Relaxed structures: amorphous Al71P29 oxide

A learned potential made each cell by melting and quenching, and DFT then relaxed it at 0 K.

A cell of the glass, with its volume free (Al26O64P10), relaxed in r2SCAN+rVV10:
100
Lattice="10.4505 0 0 0 10.4505 0 0 0 10.4505" pbc="T T T"
Al 2.464 6.298 0.012
O 2.996 10.081 0.037
O 5.59 0.22 0.055
O 5.33 7.912 0.113
P 7.025 0.144 0.436
O 7.668 9.209 0.443
O 3.714 2.226 0.591
Al 4.03 4.101 0.571
O 1.83 7.894 0.555
O 3.824 5.989 1.167
O 9.161 6.662 1.209
P 2.565 9.127 1.152
O 9.786 1.434 1.424
Al 0.566 2.698 1.418
Al 8.086 7.985 1.673
O 7.308 0.821 1.769
Al 4.852 7.368 1.758
Al 10.383 10.231 1.933
O 3.738 8.71 2.002
O 10.387 4.172 2.073
O 1.588 9.816 2.101
O 6.567 7.442 2.348
Al 3.572 2.131 2.354
O 3.982 3.853 2.381
O 1.776 2.185 2.621
O 9.198 9.005 2.662
Al 8.627 1.436 2.801
O 1.747 5.563 3.035
P 0.406 4.891 3.347
Al 3.469 5.236 3.257
O 4.688 1.425 3.409
O 4.552 6.64 3.463
O 8.102 2.848 3.555
O 10.065 0.734 3.686
O 6.774 4.913 3.733
O 9.838 5.888 3.794
Al 6.393 6.614 3.971
Al 1.02 1.699 4.259
O 2.383 0.471 4.413
O 0.616 3.754 4.435
P 7.419 3.796 4.537
Al 8.943 8.748 4.472
O 7.896 7.296 4.586
O 3.94 8.827 4.738
O 1.468 8.64 4.862
O 7.907 10.154 4.931
Al 5.081 1.814 5.003
P 2.656 9.567 5.029
O 3.516 5.126 5.084
Al 3.998 6.995 5.229
O 6.338 3.018 5.283
O 8.479 4.343 5.503
Al 9.164 6.224 5.515
O 5.679 6.782 5.659
O 9.79 8.004 5.802
O 5.686 0.406 5.87
O 1.016 2.047 6.04
O 3.743 2.379 6.04
O 0.402 5.789 6.161
P 7.01 10.242 6.169
Al 0.61 3.965 6.34
Al 0.984 7.49 6.256
Al 3.612 4.113 6.522
O 2.83 7.265 6.53
O 2.757 10.025 6.58
Al 2.475 1.392 6.821
Al 6.789 7.172 6.94
O 6.911 8.93 6.872
O 8.174 6.133 7.129
O 7.71 0.853 7.175
O 2.091 4.025 7.412
O 4.915 4.361 7.633
Al 2.901 8.534 7.774
O 10.129 4.01 7.911
O 1.142 8.425 7.94
Al 8.469 4.626 8.065
O 7.135 3.483 8.242
O 9.881 1.372 8.348
O 8.945 9.541 8.315
P 8.629 0.545 8.404
O 5.882 6.925 8.412
O 4.516 9.052 8.385
O 2.431 1.178 8.586
O 5.065 2.062 8.659
P 5.658 3.483 8.655
Al 1.201 4.124 9.038
O 3.416 7.119 9.098
Al 10.352 8.815 9.091
P 4.868 7.746 9.161
Al 0.855 1.109 9.435
O 9.481 7.376 9.371
O 7.825 0.923 9.699
Al 4.052 1.016 9.802
O 8.624 5.091 9.796
O 2.688 4.59 9.954
O 5.514 4.108 10.052
O 0.595 5.653 10.14
O 0.876 2.715 10.158
P 9.557 6.17 10.275
O 0.252 10.087 10.281

A cell of the glass, with its volume free (Al26O64P10), relaxed in r2SCAN+rVV10:
100
Lattice="10.6307 0 0 0 10.6307 0 0 0 10.6307" pbc="T T T"
Al 0.944 9.573 0.029
Al 2.907 1.439 0.115
O 7.286 5.228 0.252
O 3.632 5.646 0.302
P 6.629 6.571 0.414
O 9.92 9.158 0.545
O 7.539 7.76 0.567
Al 7.157 1.242 0.744
O 8.476 2.445 0.877
O 3.064 2.319 1.643
O 1.464 8.846 1.559
O 7.687 10.268 1.605
O 5.753 6.412 1.729
O 0.611 2.482 1.932
Al 3.991 5.926 2.005
O 10.266 6.619 2.037
Al 9.593 2.923 2.14
Al 10.444 8.366 2.219
O 6.329 1.606 2.383
P 1.934 2.516 2.663
O 7.971 6.109 2.886
O 3.243 7.119 2.915
O 9.767 4.405 2.998
O 8.859 8.643 2.987
P 7.665 9.547 3.003
P 9.453 5.89 3.114
Al 2.327 8.541 3.059
O 4.612 4.789 3.207
Al 6.381 5.445 3.242
O 6.256 8.926 3.151
O 8.661 2.028 3.421
P 7.147 2.335 3.435
O 6.956 3.805 3.359
O 2.158 3.819 3.462
O 1.959 1.352 3.629
O 3.425 9.784 3.671
O 0.794 8.34 3.935
Al 5.014 9.4 4.325
O 7.79 10.382 4.251
Al 3.592 4.123 4.477
O 9.827 6.362 4.513
Al 3.19 0.688 4.679
O 6.792 1.858 4.884
O 6.184 6.063 4.872
O 3.974 2.525 5.181
O 4.834 0.214 5.347
O 10.068 0.581 5.36
Al 0.382 7.369 5.403
Al 8.324 0.842 5.54
O 4.998 8.146 5.53
O 1.934 0.268 5.898
P 6.121 7.183 5.879
Al 5.372 1.781 5.967
O 3.7 5.153 5.983
O 7.458 7.869 5.987
O 0.738 2.541 6.144
O 1.014 5.655 6.166
P 0.584 1.017 6.262
O 8.935 4.449 6.28
O 6.449 3.811 6.468
Al 0.068 4.187 6.507
O 1.962 8.002 6.499
O 8.329 2.144 6.834
Al 2.53 6.333 6.794
O 10.044 8.082 6.793
O 7.755 10.377 6.927
P 7.913 3.594 7.032
Al 5.164 4.933 7.039
Al 8.435 8.766 7.078
O 5.774 6.547 7.23
Al 1.701 9.563 7.492
O 0.427 0.332 7.625
O 5.652 1.564 7.755
O 3.227 10.193 8.121
O 0.126 3.93 8.222
Al 6.756 0.221 8.309
O 7.835 3.923 8.503
O 3.047 6.124 8.478
O 4.76 4.257 8.567
Al 10.268 7.8 8.593
O 5.566 9.56 8.608
O 8.658 8.542 8.836
O 1.005 8.794 9.021
Al 5.097 2.615 9.133
O 10.479 6.205 9.143
P 4.202 9.851 9.23
P 0.107 4.736 9.517
Al 3.138 4.506 9.589
O 3.397 2.723 9.677
Al 3.986 6.938 9.745
O 7.532 0.165 9.898
O 5.711 6.862 9.872
O 3.678 8.629 10.002
O 4.353 0.403 10.224
O 1.464 4.551 10.155
O 6.382 2.539 10.303
Al 7.925 3.696 10.284
O 1.544 0.507 10.522
O 9.666 4.255 10.456
Al 8.282 9.24 10.536

A cell of the glass, with its volume free (Al25O65P11), relaxed in r2SCAN+rVV10:
101
Lattice="10.6028 0 0 0 10.6028 0 0 0 10.6028" pbc="T T T"
O 3.237 7.386 0.164
O 0.239 8.316 0.285
O 8.956 2.352 0.385
O 4.303 5.078 0.391
Al 7.3 6.084 0.397
O 0.322 0.297 0.52
O 3.214 0.671 0.631
Al 4.833 8.02 0.704
O 8.66 9.602 0.709
P 4.75 3.683 0.779
O 10.502 4.72 0.788
P 9.37 8.279 0.79
O 6.267 3.648 0.855
Al 4.844 0.003 1.024
Al 1.709 7.609 1.017
O 6.154 7.075 1.062
Al 7.981 3.412 1.314
Al 1.725 0.179 1.543
O 8.073 5.201 1.722
O 4.085 3.176 2.047
O 6.031 0.874 2.061
O 1.327 6.259 2.067
O 1.975 9.034 2.052
O 4.599 9.186 2.084
P 0.563 4.948 2.213
O 9.312 7.738 2.207
O 1.358 3.704 2.385
O 7.908 2.442 2.78
O 1.923 1.17 2.936
Al 8.716 6.348 3.116
Al 3.339 8.693 3.148
P 6.943 1.365 3.175
Al 2.706 2.926 3.204
O 10.051 5.085 3.209
O 3.638 6.963 3.332
O 7.691 0.222 3.868
O 7.125 6.973 3.918
O 2.963 4.597 4.051
O 6.093 2.151 4.245
O 5.289 5.332 4.312
P 3.746 5.818 4.341
O 3.612 2.025 4.449
O 2.979 9.645 4.51
O 0.102 10.088 4.495
Al 1.671 0.494 4.569
O 9.613 6.987 4.785
Al 9.094 0.244 4.945
O 1.053 2.333 4.935
P 6.558 6.006 4.934
O 7.656 4.961 5.146
P 4.895 1.956 5.232
O 9.26 1.921 5.389
Al 10.301 8.507 5.389
O 3.485 6.388 5.702
O 5.024 0.543 5.763
Al 9.195 5.613 5.843
P 10.487 2.718 5.851
O 10.218 4.216 5.892
Al 3.701 10.009 6.08
O 5.005 3.094 6.202
O 9.032 9.524 6.17
O 2.241 0.397 6.307
O 6.084 6.577 6.316
O 1.005 7.99 6.452
O 4.318 8.747 7.081
Al 4.237 6.833 7.238
O 0.267 2.263 7.262
O 8.585 6.348 7.303
O 7.547 0.808 7.397
Al 1.845 1.565 7.504
Al 8.375 9.894 7.764
Al 4.651 3.402 7.947
P 1.285 7.662 7.93
Al 6.927 6.844 8.024
O 3.133 2.54 8.114
O 2.587 6.858 8.074
O 4.275 5.095 8.164
O 7.167 8.669 8.154
O 5.298 0.352 8.354
O 6.216 2.681 8.446
P 6.569 1.208 8.531
O 0.12 6.933 8.528
Al 5.399 9.128 8.56
O 5.245 7.245 8.74
O 1.531 8.936 8.694
Al 9.265 5.98 8.921
O 1.791 0.731 9.008
O 9.588 10.371 8.957
O 10.201 4.453 9.074
O 7.458 5.629 9.301
Al 0.631 10.165 9.537
Al 3.48 5.91 9.622
O 7.236 0.778 9.842
Al 2.808 1.894 9.877
O 1.806 5.334 9.97
P 0.721 4.286 10.087
O 4.331 2.76 10.22
O 1.355 2.94 10.259
O 5.162 9.441 10.312
Al 8.986 0.677 10.528
O 8.779 7.175 10.457
